Relaxed structures: P-31m Ta2N(0001) on I4/mmm Pa(110)

1 cell of Ta2N(0001) on 3 of Pa(110), with [2-1-10] along [1-13]; the film is strained by +4.8% and +4.3% in the plane and −4.3% along its normal. The learned potential PET-MAD placed the film on the substrate, for up to three pairs of terminations. DFT then relaxed up to 6 Å on each side of the interface, with the rest of the substrate held and the rest of the film rigid, and the same atoms of each slab alone.

The interface (9 N, 15 Pa and 18 Ta atoms), relaxed in r2SCAN+rVV10:
42
Lattice="4.7705 2.7655 0 -4.7705 2.7655 0 0 0 40.32" pbc="T T F"
Pa -1.589 2.764 7.42
Pa 1.591 2.764 7.42
Pa 0.001 5.53 7.42
Pa -3.179 2.76 10.182
Pa 0.001 2.76 10.182
Pa 3.181 2.76 10.182
Pa 0 0 12.944
Pa -1.59 2.765 12.944
Pa 1.59 2.765 12.944
Pa -3.182 2.776 15.688
Pa -0.002 2.785 15.694
Pa 3.176 2.785 15.699
Pa -4.721 2.789 18.457
Pa -1.598 2.789 18.459
Pa 1.613 2.815 18.494
N 0.022 1.863 20.123
N 3.208 1.864 20.124
Ta -1.543 0.928 21.237
Ta 1.615 0.942 21.224
Ta 0.002 3.693 21.237
N -3.155 1.857 22.411
Ta -4.745 2.779 23.587
Ta -1.564 2.779 23.586
Ta 1.616 2.781 23.59
N 0.025 1.858 24.794
N -1.563 4.623 24.793
Ta -1.56 0.932 26.002
Ta 1.617 0.945 26.001
Ta 0.022 3.7 26.002
N -3.155 1.857 27.17
Ta 0.019 0.022 28.333
Ta -1.558 2.782 28.336
Ta 1.615 2.773 28.337
N 0.024 1.862 29.522
N -1.564 4.624 29.522
Ta -1.552 0.93 30.733
Ta 1.614 0.954 30.729
Ta 0.008 3.696 30.739
N -3.156 1.858 31.892
Ta -0.031 0.067 32.957
Ta 1.61 2.7 32.963
Ta -1.499 2.808 32.961

The slab of I4/mmm Pa(110) alone (15 Pa atoms), relaxed in r2SCAN+rVV10:
15
Lattice="4.7705 2.7655 0 -4.7705 2.7655 0 0 0 25.6" pbc="T T F"
Pa -1.589 2.764 7.175
Pa 1.591 2.764 7.175
Pa 0.001 5.53 7.175
Pa -3.179 2.76 9.937
Pa 0.001 2.76 9.937
Pa 3.181 2.76 9.937
Pa 0 0 12.699
Pa -1.59 2.765 12.699
Pa 1.59 2.765 12.699
Pa -3.203 2.737 15.442
Pa -0.023 2.737 15.441
Pa 3.158 2.737 15.439
Pa 0.01 0.058 18.123
Pa -1.581 2.824 18.125
Pa 1.599 2.824 18.127

The strained slab of P-31m Ta2N(0001) alone (9 N and 18 Ta atoms), relaxed in r2SCAN+rVV10:
27
Lattice="4.7705 2.7655 0 -4.7705 2.7655 0 0 0 25.6" pbc="T T F"
N -0.218 2.345 6.454
N 2.962 2.345 6.454
Ta -1.738 1.378 7.306
Ta 1.372 1.505 7.308
Ta -0.289 4.144 7.306
N -3.398 2.34 8.514
Ta -0.217 0.492 9.669
Ta -1.809 3.257 9.669
Ta 1.372 3.266 9.67
N -0.219 2.336 10.88
N 2.963 2.336 10.88
Ta -1.804 1.407 12.088
Ta 1.373 1.42 12.087
Ta -0.222 4.175 12.088
N -3.399 2.332 13.256
Ta -0.225 0.497 14.419
Ta 1.37 3.248 14.423
Ta -1.802 3.257 14.422
N -0.22 2.337 15.608
N 2.963 2.333 15.608
Ta -1.796 1.405 16.818
Ta 1.37 1.429 16.815
Ta -0.236 4.17 16.825
N -3.401 2.333 17.978
Ta -0.275 0.542 19.043
Ta 1.366 3.175 19.049
Ta -1.743 3.283 19.046

The interface (9 N, 15 Pa and 18 Ta atoms), relaxed in r2SCAN+rVV10:
42
Lattice="4.7705 2.7655 0 -4.7705 2.7655 0 0 0 40.32" pbc="T T F"
Pa -1.589 2.764 7.007
Pa 1.591 2.764 7.007
Pa 0.001 5.53 7.007
Pa -3.179 2.76 9.769
Pa 0.001 2.76 9.769
Pa 3.181 2.76 9.769
Pa 0 0 12.531
Pa -1.59 2.765 12.531
Pa 1.59 2.765 12.531
Pa -3.177 2.797 15.297
Pa 0.005 2.794 15.28
Pa 3.184 2.803 15.313
Pa -1.579 2.671 17.986
Pa 1.577 2.732 18.053
Pa 0.034 5.492 18.057
N -1.575 4.451 19.628
Ta 3.239 3.437 20.743
Ta -0.053 3.474 20.704
Ta -3.136 3.551 20.705
N 0.026 1.648 21.918
Ta -1.574 2.58 23.047
Ta 1.62 2.564 23.049
Ta 0.025 5.321 23.048
N -1.564 4.413 24.252
N 1.615 4.412 24.264
Ta -3.148 3.488 25.467
Ta 0.028 3.501 25.466
Ta 3.204 3.491 25.467
N 0.027 1.647 26.635
Ta -1.569 2.578 27.798
Ta 1.624 2.572 27.801
Ta 0.026 5.328 27.802
N -1.564 4.416 28.983
N 1.617 4.414 28.982
Ta -3.137 3.481 30.194
Ta 0.028 3.509 30.189
Ta 3.194 3.486 30.191
N 0.029 1.65 31.334
Ta -1.646 2.549 32.438
Ta 1.644 2.652 32.442
Ta 0.076 5.274 32.441
N 1.615 4.41 33.359

The strained slab of P-31m Ta2N(0001) alone (9 N and 18 Ta atoms), relaxed in r2SCAN+rVV10:
27
Lattice="4.7705 2.7655 0 -4.7705 2.7655 0 0 0 26.88" pbc="T T F"
N -1.529 4.5 6.654
Ta 3.247 3.491 7.565
Ta -3.053 3.632 7.564
Ta -0.02 3.609 7.562
N 0.056 1.731 8.752
Ta 1.657 2.646 9.839
Ta -1.532 2.664 9.84
Ta 0.049 5.415 9.842
N -1.532 4.496 11.058
N 1.648 4.496 11.072
Ta -3.119 3.57 12.273
Ta 0.058 3.583 12.272
Ta 3.233 3.573 12.273
N 0.056 1.73 13.441
Ta -1.54 2.66 14.604
Ta 1.653 2.655 14.607
Ta 0.055 5.411 14.608
N -1.534 4.498 15.789
N 1.646 4.496 15.788
Ta -3.108 3.563 17
Ta 0.058 3.591 16.995
Ta 3.223 3.568 16.997
N 0.059 1.733 18.14
Ta -1.617 2.631 19.244
Ta 1.673 2.735 19.248
Ta 0.105 5.357 19.247
N 1.645 4.493 20.165

The interface (9 N, 15 Pa and 18 Ta atoms), relaxed in r2SCAN+rVV10:
42
Lattice="4.7705 2.7655 0 -4.7705 2.7655 0 0 0 40.32" pbc="T T F"
Pa -1.589 2.764 7.096
Pa 1.591 2.764 7.096
Pa 0.001 5.53 7.096
Pa -3.179 2.76 9.858
Pa 0.001 2.76 9.858
Pa 3.181 2.76 9.858
Pa 0 0 12.62
Pa -1.59 2.765 12.62
Pa 1.59 2.765 12.62
Pa -3.178 2.772 15.418
Pa 0 2.772 15.418
Pa 3.182 2.782 15.419
Pa -0.005 0.004 18.111
Pa -1.591 2.761 18.105
Pa 1.592 2.77 18.113
Ta -3.172 2.718 20.674
Ta 0.007 2.717 20.674
Ta 3.187 2.768 20.677
N -1.581 3.688 21.879
Ta -1.579 1.865 23.011
Ta 1.596 1.871 22.996
Ta 0.016 4.636 22.995
N 0.012 0.94 24.202
N 1.599 3.705 24.202
Ta -3.165 2.785 25.412
Ta 0.007 2.785 25.412
Ta 3.191 2.776 25.411
N -1.579 3.709 26.59
Ta -1.58 1.859 27.757
Ta 1.595 1.874 27.753
Ta 0.018 4.634 27.756
N 0.013 0.944 28.937
N 1.601 3.712 28.938
Ta -3.166 2.785 30.128
Ta 0.016 2.784 30.125
Ta 3.194 2.791 30.123
N -1.573 3.711 31.311
Ta -1.576 1.784 32.444
Ta 1.532 1.907 32.444
Ta 0.083 4.672 32.444
N 0.014 0.939 33.293
N 1.607 3.704 33.293

The strained slab of P-31m Ta2N(0001) alone (9 N and 18 Ta atoms), relaxed in r2SCAN+rVV10:
27
Lattice="4.7705 2.7655 0 -4.7705 2.7655 0 0 0 25.6" pbc="T T F"
Ta -3.179 2.78 6.484
Ta 0.129 2.981 6.475
Ta 3.095 2.978 6.479
N -1.575 3.84 7.573
Ta -1.575 1.995 8.746
Ta 1.606 1.993 8.746
Ta 0.015 4.764 8.749
N 1.609 3.838 9.949
N 0.014 1.075 9.959
Ta -3.151 2.92 11.16
Ta 0.007 2.918 11.162
Ta 3.199 2.909 11.166
N -1.573 3.839 12.343
Ta -1.574 1.989 13.511
Ta 1.601 2.003 13.507
Ta 0.024 4.764 13.51
N 0.02 1.073 14.691
N 1.607 3.841 14.691
Ta -3.16 2.915 15.881
Ta 0.022 2.913 15.879
Ta 3.2 2.92 15.877
N -1.567 3.841 17.065
Ta -1.57 1.913 18.197
Ta 1.538 2.036 18.197
Ta 0.089 4.801 18.197
N 0.021 1.069 19.046
N 1.613 3.833 19.047
